Relaxed structures from a DFT study of Rh on Si's site at the Frank partial of interstitial type in Si (Fd-3m)

They can include metastable forms and reference structures, such as a clean host or a free molecule. Learned potentials proposed many of the starting structures, and made any amorphous part.

The defect in the dipole's cell (RhSi623, charge -1), relaxed in r2SCAN:
624
Lattice="20.0514 -20.3168 -0.0005 20.2121 20.3168 -0.0013 0 0 15.3992" pbc="T T T"
Si 25.354 -12.401 0.017
Si 25.371 -10.059 0.048
Si 18.652 -9.757 0.021
Si 14.121 -9.154 0.012
Si 20.901 -9.01 0.035
Si 14.141 -6.764 0.045
Si 25.578 6.787 0.034
Si 18.799 9.02 0.032
Si 25.587 9.181 0
Si 21.048 9.77 0.013
Si 14.324 12.407 0.016
Si 27.657 -9.534 0.087
Si 27.654 -7.154 0.093
Si 20.934 -6.658 0.068
Si 29.915 -6.568 0.093
Si 23.214 -5.972 0.08
Si 16.377 -5.894 0.064
Si 29.938 -4.181 0.106
Si 23.275 -3.593 0.111
Si 16.394 -3.515 0.111
Si 25.574 -2.905 0.116
Si 11.802 -2.811 0.12
Si 18.676 -2.736 0.113
Si 21.059 2.748 0.109
Si 27.931 2.87 0.105
Si 23.341 3.525 0.095
Si 16.46 3.602 0.127
Si 23.345 5.908 0.054
Si 16.5 5.979 0.089
Si 9.777 6.555 0.123
Si 18.78 6.668 0.068
Si 12.042 7.136 0.107
Si 12.037 9.518 0.086
Si 14.319 10.061 0.05
Si 25.677 -0.481 0.167
Si 18.735 -0.365 0.175
Si 21.019 0.374 0.165
Si 14.172 2.892 0.158
Si 9.756 4.159 0.172
Si 27.942 0.386 0.273
Si 14.182 0.471 0.271
Si 11.917 -0.296 0.425
Si 8.286 -1.337 1.477
Si 31.427 1.463 1.526
Si 5.997 -1.136 1.605
Si 33.622 -1.087 1.641
Si 35.745 -1.933 1.746
Si 5.939 1.125 1.662
Si 33.683 1.179 1.688
Si 22.06 18.35 1.743
Si 19.715 -19.147 1.768
Si 6.38 -4.763 1.845
Si 8.5 -3.631 1.844
Si 3.827 1.952 1.751
Si 37.777 1.978 1.758
Si 22.119 16.008 1.84
Si 19.909 19.158 1.764
Si 24.111 -16.066 1.876
Si 17.55 -15.995 1.856
Si 19.746 -15.206 1.868
Si 26.44 -13.258 1.941
Si 13.099 -13.17 1.887
Si 19.751 -12.873 1.906
Si 15.276 -12.208 1.903
Si 21.986 -12.147 1.921
Si 15.284 -9.856 1.933
Si 10.814 -9.56 1.902
Si 17.511 -9.007 1.949
Si 10.86 -7.184 1.894
Si 33.303 -4.706 1.881
Si 35.602 -4.238 1.871
Si 31.223 3.732 1.9
Si 6.357 4.734 1.9
Si 33.325 4.832 1.866
Si 28.85 7.234 1.903
Si 22.199 9.03 1.94
Si 28.893 9.609 1.901
Si 24.427 9.89 1.922
Si 17.698 12.156 1.917
Si 24.429 12.248 1.888
Si 19.933 12.884 1.898
Si 26.612 13.228 1.871
Si 13.239 13.279 1.935
Si 19.924 15.216 1.858
Si 28.741 -10.449 2.016
Si 22.014 -9.811 1.957
Si 24.29 -9.185 1.974
Si 30.995 -7.499 2.009
Si 24.32 -6.821 2.002
Si 17.531 -6.647 1.985
Si 26.601 -6.206 2.019
Si 12.983 -6.025 1.974
Si 19.795 -5.876 1.996
Si 26.66 -3.799 2.041
Si 12.973 -3.59 2.034
Si 19.836 -3.512 2.031
Si 22.13 -2.786 2.036
Si 15.237 -2.734 2.043
Si 24.512 2.743 2.018
Si 19.901 3.527 2.03
Si 26.758 3.628 2.016
Si 19.926 5.892 1.994
Si 26.738 6.063 1.966
Si 13.11 6.202 2.036
Si 22.19 6.666 1.975
Si 15.39 6.826 2.01
Si 8.693 7.489 2.033
Si 15.408 9.191 1.976
Si 17.684 9.819 1.954
Si 10.954 10.439 2.012
Si 28.942 -3.164 2.071
Si 22.203 -0.411 2.073
Si 24.504 0.339 2.081
Si 17.589 0.421 2.106
Si 17.609 2.798 2.053
Si 10.792 3.152 2.131
Si 13.073 3.795 2.073
Si 29.046 -0.725 2.229
Si 15.318 -0.34 2.167
Si 10.872 0.714 2.427
Si 8.815 -0.068 3.34
Si 30.955 0.197 3.405
Si 5.015 -1.925 3.553
Si 32.538 -1.553 3.628
Si 7.137 1.594 3.584
Si 34.662 1.956 3.614
Si 20.734 -18.346 3.698
Si 2.857 -1.16 3.659
Si 36.785 -1.141 3.669
Si 2.822 1.153 3.676
Si 36.804 1.174 3.694
Si 18.88 18.357 3.687
Si 20.822 -16.003 3.788
Si 23.041 -15.267 3.804
Si 16.466 -15.219 3.79
Si 23.076 -12.953 3.843
Si 16.435 -12.897 3.824
Si 18.647 -12.094 3.836
Si 11.96 -10.217 3.829
Si 9.708 -6.533 3.809
Si 5.174 -4.214 3.762
Si 9.725 -4.144 3.793
Si 32.251 -3.849 3.819
Si 7.441 3.877 3.822
Si 29.982 4.215 3.821
Si 34.511 4.248 3.784
Si 29.992 6.59 3.827
Si 32.13 7.74 3.813
Si 27.743 10.26 3.826
Si 21.047 12.112 3.826
Si 27.783 12.623 3.803
Si 23.26 12.921 3.81
Si 16.606 12.963 3.838
Si 23.217 15.243 3.771
Si 16.628 15.278 3.797
Si 18.845 16.014 3.778
Si 25.356 -12.397 3.866
Si 25.375 -10.053 3.898
Si 18.656 -9.753 3.871
Si 27.66 -9.525 3.937
Si 14.122 -9.154 3.861
Si 20.904 -9.006 3.885
Si 27.661 -7.142 3.944
Si 14.141 -6.764 3.895
Si 20.935 -6.655 3.918
Si 23.216 -5.968 3.93
Si 16.378 -5.893 3.913
Si 27.942 2.844 3.937
Si 23.342 3.523 3.937
Si 23.344 5.908 3.901
Si 16.501 5.979 3.938
Si 18.781 6.668 3.916
Si 25.574 6.794 3.885
Si 18.8 9.02 3.881
Si 25.584 9.186 3.853
Si 12.038 9.519 3.934
Si 21.049 9.77 3.862
Si 14.32 10.06 3.897
Si 14.326 12.406 3.858
Si 29.925 -6.563 3.951
Si 29.946 -4.166 3.981
Si 23.274 -3.59 3.958
Si 16.396 -3.513 3.959
Si 25.566 -2.886 3.968
Si 11.802 -2.811 3.97
Si 18.678 -2.735 3.959
Si 25.629 -0.462 4.039
Si 18.747 -0.364 4.014
Si 21.037 0.374 3.994
Si 21.061 2.748 3.954
Si 14.172 2.891 4.006
Si 16.461 3.602 3.975
Si 9.756 4.158 4.022
Si 9.777 6.554 3.973
Si 12.042 7.137 3.956
Si 27.928 0.311 4.121
Si 14.181 0.471 4.119
Si 11.917 -0.296 4.274
Si 8.28 -1.338 5.328
Si 31.382 1.379 5.436
Si 5.99 -1.136 5.458
Si 5.932 1.125 5.515
Si 33.671 1.165 5.511
Si 19.734 -19.148 5.63
Si 35.831 -1.94 5.62
Si 33.728 -1.098 5.563
Si 3.817 1.951 5.606
Si 37.804 1.98 5.627
Si 22.054 18.35 5.591
Si 19.901 19.157 5.613
Si 24.109 -16.067 5.727
Si 17.555 -15.993 5.709
Si 19.75 -15.204 5.72
Si 13.084 -13.192 5.737
Si 10.858 -7.186 5.745
Si 6.379 -4.763 5.698
Si 33.324 -4.726 5.744
Si 35.618 -4.242 5.724
Si 8.499 -3.631 5.695
Si 31.195 3.682 5.726
Si 6.355 4.734 5.749
Si 33.314 4.801 5.718
Si 24.428 12.25 5.741
Si 19.933 12.885 5.747
Si 26.611 13.228 5.725
Si 19.923 15.217 5.708
Si 22.118 16.008 5.69
Si 26.44 -13.257 5.79
Si 19.754 -12.872 5.757
Si 15.268 -12.223 5.753
Si 21.988 -12.146 5.772
Si 15.278 -9.866 5.783
Si 22.014 -9.81 5.807
Si 10.813 -9.563 5.753
Si 24.289 -9.184 5.824
Si 17.507 -9.013 5.799
Si 17.528 -6.652 5.834
Si 12.982 -6.026 5.824
Si 19.791 -5.879 5.845
Si 19.926 5.891 5.843
Si 26.733 6.047 5.81
Si 22.19 6.665 5.824
Si 28.844 7.233 5.757
Si 22.199 9.029 5.79
Si 15.409 9.19 5.824
Si 28.889 9.608 5.754
Si 17.684 9.819 5.803
Si 24.426 9.892 5.775
Si 17.698 12.156 5.765
Si 13.249 13.263 5.787
Si 28.741 -10.447 5.865
Si 31.001 -7.501 5.863
Si 24.316 -6.82 5.852
Si 26.597 -6.203 5.871
Si 26.642 -3.794 5.893
Si 12.973 -3.591 5.884
Si 19.831 -3.515 5.88
Si 28.92 -3.151 5.934
Si 22.123 -2.787 5.885
Si 15.237 -2.734 5.891
Si 22.177 -0.41 5.924
Si 24.46 0.347 5.946
Si 17.592 0.421 5.948
Si 24.498 2.746 5.869
Si 17.61 2.798 5.9
Si 19.9 3.526 5.877
Si 26.756 3.605 5.857
Si 13.075 3.794 5.922
Si 13.111 6.201 5.883
Si 15.391 6.826 5.859
Si 8.693 7.49 5.882
Si 10.957 10.437 5.863
Si 15.32 -0.34 6.012
Si 10.793 3.151 5.981
Si 28.865 -0.705 6.187
Si 10.875 0.714 6.276
Si 8.818 -0.068 7.187
Si 30.851 0.078 7.273
Si 5.004 -1.923 7.405
Si 7.141 1.594 7.43
Si 32.528 -1.58 7.48
Si 2.842 -1.161 7.514
Si 2.817 1.153 7.537
Si 36.783 1.174 7.539
Si 34.629 1.947 7.464
Si 20.727 -18.348 7.568
Si 20.82 -16.005 7.642
Si 16.463 -15.226 7.641
Si 5.171 -4.211 7.612
Si 9.726 -4.145 7.643
Si 36.817 -1.14 7.552
Si 34.506 4.24 7.638
Si 23.215 15.246 7.623
Si 18.848 16.013 7.632
Si 18.903 18.357 7.555
Si 23.039 -15.269 7.655
Si 23.074 -12.955 7.694
Si 16.429 -12.904 7.675
Si 25.355 -12.399 7.716
Si 18.642 -12.099 7.685
Si 11.957 -10.225 7.679
Si 25.373 -10.056 7.747
Si 18.651 -9.758 7.72
Si 14.119 -9.16 7.711
Si 20.9 -9.011 7.734
Si 14.139 -6.768 7.745
Si 9.708 -6.535 7.66
Si 32.248 -3.872 7.67
Si 7.441 3.877 7.67
Si 29.97 4.179 7.667
Si 29.99 6.568 7.672
Si 25.576 6.784 7.735
Si 32.125 7.729 7.665
Si 18.799 9.02 7.732
Si 25.585 9.179 7.702
Si 21.048 9.77 7.712
Si 14.322 10.055 7.749
Si 27.744 10.254 7.681
Si 21.044 12.113 7.676
Si 14.332 12.4 7.714
Si 27.784 12.619 7.655
Si 23.257 12.924 7.661
Si 16.61 12.96 7.69
Si 16.633 15.275 7.653
Si 27.658 -9.528 7.786
Si 27.656 -7.147 7.793
Si 20.928 -6.66 7.767
Si 29.92 -6.567 7.799
Si 23.207 -5.974 7.78
Si 16.375 -5.896 7.763
Si 29.937 -4.17 7.83
Si 23.256 -3.598 7.81
Si 16.392 -3.516 7.808
Si 25.542 -2.891 7.825
Si 11.803 -2.811 7.819
Si 18.673 -2.738 7.809
Si 21.014 0.375 7.845
Si 21.054 2.748 7.805
Si 27.908 2.824 7.799
Si 23.334 3.525 7.791
Si 16.462 3.602 7.825
Si 23.341 5.908 7.753
Si 16.501 5.979 7.788
Si 9.778 6.553 7.821
Si 18.781 6.667 7.766
Si 12.044 7.133 7.805
Si 12.04 9.513 7.782
Si 25.542 -0.467 7.918
Si 18.733 -0.366 7.863
Si 14.174 2.891 7.856
Si 9.756 4.158 7.871
Si 27.802 0.296 8.038
Si 14.186 0.471 7.968
Si 11.921 -0.296 8.123
Si 8.283 -1.337 9.174
Si 5.994 -1.136 9.304
Si 31.347 1.343 9.282
Si 33.696 -1.107 9.426
Si 5.943 1.125 9.364
Si 33.636 1.155 9.365
Si 19.695 -19.147 9.49
Si 6.379 -4.761 9.546
Si 8.499 -3.631 9.544
Si 35.807 -1.939 9.478
Si 3.831 1.951 9.454
Si 37.75 1.973 9.496
Si 22.117 16.01 9.543
Si 22.048 18.352 9.456
Si 19.894 19.158 9.489
Si 24.111 -16.066 9.577
Si 17.544 -16 9.565
Si 19.742 -15.21 9.571
Si 26.44 -13.259 9.64
Si 13.078 -13.204 9.588
Si 19.746 -12.878 9.607
Si 15.261 -12.23 9.603
Si 21.982 -12.152 9.622
Si 15.274 -9.872 9.633
Si 10.812 -9.57 9.604
Si 17.502 -9.019 9.648
Si 10.858 -7.191 9.594
Si 33.32 -4.732 9.601
Si 35.613 -4.244 9.576
Si 31.186 3.652 9.571
Si 6.357 4.733 9.599
Si 33.301 4.787 9.57
Si 28.852 7.205 9.614
Si 22.198 9.029 9.64
Si 28.893 9.589 9.605
Si 24.426 9.889 9.622
Si 17.698 12.156 9.62
Si 24.428 12.248 9.588
Si 19.932 12.885 9.6
Si 26.61 13.231 9.572
Si 13.248 13.258 9.639
Si 19.923 15.218 9.563
Si 28.74 -10.452 9.714
Si 22.008 -9.816 9.656
Si 24.284 -9.192 9.674
Si 31.001 -7.515 9.705
Si 24.308 -6.829 9.701
Si 17.522 -6.657 9.684
Si 26.588 -6.215 9.72
Si 12.982 -6.029 9.674
Si 19.784 -5.885 9.695
Si 26.627 -3.808 9.74
Si 12.973 -3.593 9.734
Si 19.821 -3.52 9.73
Si 22.108 -2.793 9.738
Si 15.237 -2.736 9.742
Si 24.482 2.742 9.725
Si 19.899 3.526 9.73
Si 26.743 3.6 9.721
Si 19.925 5.891 9.694
Si 26.73 6.04 9.665
Si 13.111 6.201 9.735
Si 22.189 6.665 9.675
Si 15.392 6.825 9.711
Si 8.693 7.487 9.731
Si 15.409 9.191 9.678
Si 17.684 9.819 9.655
Si 10.957 10.427 9.707
Si 28.904 -3.168 9.779
Si 22.134 -0.416 9.783
Si 24.395 0.342 9.812
Si 17.592 0.42 9.804
Si 17.609 2.797 9.752
Si 10.794 3.151 9.83
Si 13.075 3.794 9.772
Si 15.32 -0.341 9.865
Si 28.831 -0.728 10.029
Si 10.876 0.714 10.124
Si 8.82 -0.07 11.036
Si 30.789 0.087 11.169
Si 5.017 -1.925 11.253
Si 32.48 -1.57 11.343
Si 7.145 1.593 11.282
Si 20.737 -18.347 11.403
Si 2.859 -1.16 11.363
Si 36.759 -1.145 11.43
Si 2.825 1.153 11.377
Si 36.709 1.17 11.411
Si 34.532 1.925 11.357
Si 18.861 18.361 11.419
Si 20.821 -16.005 11.49
Si 23.039 -15.27 11.504
Si 16.446 -15.235 11.492
Si 23.072 -12.957 11.543
Si 16.42 -12.912 11.526
Si 18.634 -12.106 11.535
Si 11.959 -10.23 11.53
Si 9.708 -6.534 11.508
Si 5.173 -4.213 11.462
Si 9.726 -4.144 11.491
Si 32.238 -3.87 11.52
Si 7.442 3.878 11.52
Si 29.986 4.131 11.534
Si 34.485 4.226 11.495
Si 30.003 6.535 11.531
Si 32.124 7.721 11.518
Si 27.743 10.257 11.523
Si 21.046 12.111 11.527
Si 27.784 12.621 11.5
Si 23.259 12.921 11.51
Si 16.605 12.962 11.543
Si 23.217 15.243 11.471
Si 16.627 15.277 11.507
Si 18.841 16.015 11.484
Si 25.352 -12.403 11.565
Si 25.369 -10.062 11.596
Si 18.646 -9.764 11.57
Si 27.654 -9.538 11.634
Si 14.119 -9.162 11.562
Si 20.894 -9.018 11.584
Si 27.65 -7.161 11.64
Si 14.139 -6.77 11.595
Si 20.921 -6.667 11.617
Si 29.918 -6.595 11.637
Si 23.199 -5.985 11.63
Si 16.375 -5.897 11.614
Si 27.909 2.795 11.648
Si 23.333 3.526 11.647
Si 23.341 5.909 11.605
Si 16.501 5.979 11.639
Si 18.781 6.667 11.617
Si 25.574 6.788 11.585
Si 18.799 9.019 11.582
Si 25.584 9.181 11.55
Si 12.038 9.516 11.635
Si 21.048 9.769 11.563
Si 14.32 10.059 11.601
Si 14.325 12.406 11.572
Si 29.932 -4.212 11.657
Si 23.245 -3.61 11.658
Si 16.392 -3.517 11.66
Si 25.527 -2.912 11.674
Si 11.803 -2.811 11.669
Si 18.673 -2.738 11.663
Si 18.732 -0.366 11.725
Si 21.013 0.374 11.716
Si 21.054 2.748 11.66
Si 14.173 2.891 11.707
Si 16.461 3.602 11.676
Si 9.757 4.158 11.72
Si 9.778 6.554 11.672
Si 12.043 7.135 11.656
Si 25.505 -0.492 11.753
Si 14.185 0.471 11.819
Si 27.751 0.25 11.858
Si 11.92 -0.296 11.973
Si 8.288 -1.338 13.025
Si 5.999 -1.136 13.155
Si 5.941 1.125 13.212
Si 19.716 -19.149 13.32
Si 33.577 -1.12 13.339
Si 33.494 1.14 13.256
Si 3.829 1.952 13.301
Si 37.778 1.975 13.315
Si 22.059 18.349 13.295
Si 19.908 19.157 13.323
Si 24.111 -16.066 13.426
Si 17.547 -15.999 13.408
Si 19.742 -15.21 13.418
Si 13.073 -13.214 13.442
Si 10.859 -7.187 13.442
Si 6.38 -4.763 13.395
Si 35.6 -4.242 13.427
Si 8.501 -3.632 13.394
Si 35.717 -1.932 13.354
Si 31.16 1.195 13.366
Si 6.357 4.734 13.449
Si 33.278 4.771 13.424
Si 28.852 7.221 13.449
Si 28.892 9.599 13.445
Si 24.429 12.248 13.438
Si 19.932 12.884 13.448
Si 26.612 13.228 13.421
Si 19.923 15.216 13.41
Si 22.118 16.007 13.391
Si 26.439 -13.259 13.49
Si 19.746 -12.879 13.455
Si 15.256 -12.232 13.454
Si 21.98 -12.155 13.471
Si 15.274 -9.873 13.484
Si 22.004 -9.822 13.506
Si 10.812 -9.565 13.45
Si 24.277 -9.202 13.524
Si 17.502 -9.018 13.499
Si 17.525 -6.655 13.535
Si 12.982 -6.027 13.523
Si 19.788 -5.883 13.547
Si 33.305 -4.71 13.462
Si 31.179 3.576 13.456
Si 19.925 5.891 13.545
Si 26.737 6.048 13.51
Si 22.189 6.666 13.527
Si 22.199 9.03 13.491
Si 15.408 9.191 13.528
Si 17.684 9.819 13.504
Si 24.427 9.89 13.473
Si 17.697 12.155 13.469
Si 13.237 13.275 13.494
Si 28.739 -10.452 13.564
Si 30.995 -7.509 13.562
Si 24.299 -6.843 13.55
Si 26.575 -6.241 13.568
Si 26.614 -3.848 13.58
Si 12.973 -3.591 13.584
Si 19.828 -3.518 13.583
Si 28.883 -3.227 13.58
Si 22.119 -2.791 13.593
Si 15.236 -2.735 13.593
Si 22.163 -0.414 13.649
Si 24.497 2.742 13.575
Si 17.608 2.797 13.604
Si 19.899 3.526 13.582
Si 26.754 3.608 13.561
Si 13.075 3.795 13.623
Si 13.111 6.202 13.585
Si 15.391 6.826 13.561
Si 8.693 7.487 13.581
Si 10.955 10.433 13.561
Si 28.865 -0.82 13.71
Si 15.317 -0.34 13.717
Si 24.439 0.342 13.674
Si 17.588 0.421 13.658
Si 10.793 3.152 13.681
Si 10.876 0.715 13.975
Si 8.82 -0.069 14.887
Si 5.017 -1.925 15.102
Si 7.143 1.594 15.131
Si 34.599 1.935 15.143
Si 20.735 -18.346 15.248
Si 32.196 -1.422 15.2
Si 2.858 -1.16 15.209
Si 36.793 -1.144 15.242
Si 2.823 1.153 15.225
Si 36.759 1.17 15.222
Si 18.885 18.355 15.248
Si 20.821 -16.004 15.338
Si 16.454 -15.228 15.337
Si 5.174 -4.213 15.311
Si 9.726 -4.145 15.342
Rh 30.347 0.122 15.264
Si 34.5 4.231 15.33
Si 27.785 12.619 15.35
Si 23.218 15.243 15.321
Si 18.842 16.012 15.331
Si 23.039 -15.269 15.354
Si 23.074 -12.956 15.393
Si 16.429 -12.904 15.372
Si 18.641 -12.099 15.384
Si 11.961 -10.217 15.377
Si 9.709 -6.534 15.358
Si 32.239 -3.776 15.364
Si 7.442 3.878 15.371
Si 29.992 4.208 15.378
Si 30 6.584 15.371
Si 32.128 7.742 15.365
Si 27.746 10.255 15.372
Si 21.047 12.112 15.375
Si 23.259 12.921 15.359
Si 16.605 12.962 15.39
Si 16.625 15.277 15.352
